Relaxed structures from a DFT study of gaseous SiH2Me2; name: dimethylsilane

They can include metastable forms and fragments. An ion may have rearranged or come apart. Learned potentials proposed many of the starting structures.

The cation of SiH2Me2 (2 C, 8 H and 1 Si atoms, charge +1, doublet), relaxed in ωB97X-D3(BJ):
11
pbc="F F F"
Si 0.85 -0.034 0.257
H 1.072 -0.338 1.681
H 1.734 0.99 -0.324
C 0.156 -1.332 -0.831
H 0.978 -2.037 -1.024
H -0.174 -0.936 -1.794
H -0.652 -1.888 -0.353
C -0.906 1.324 0.579
H -1.583 0.612 1.046
H -1.087 1.603 -0.457
H -0.39 2.038 1.22
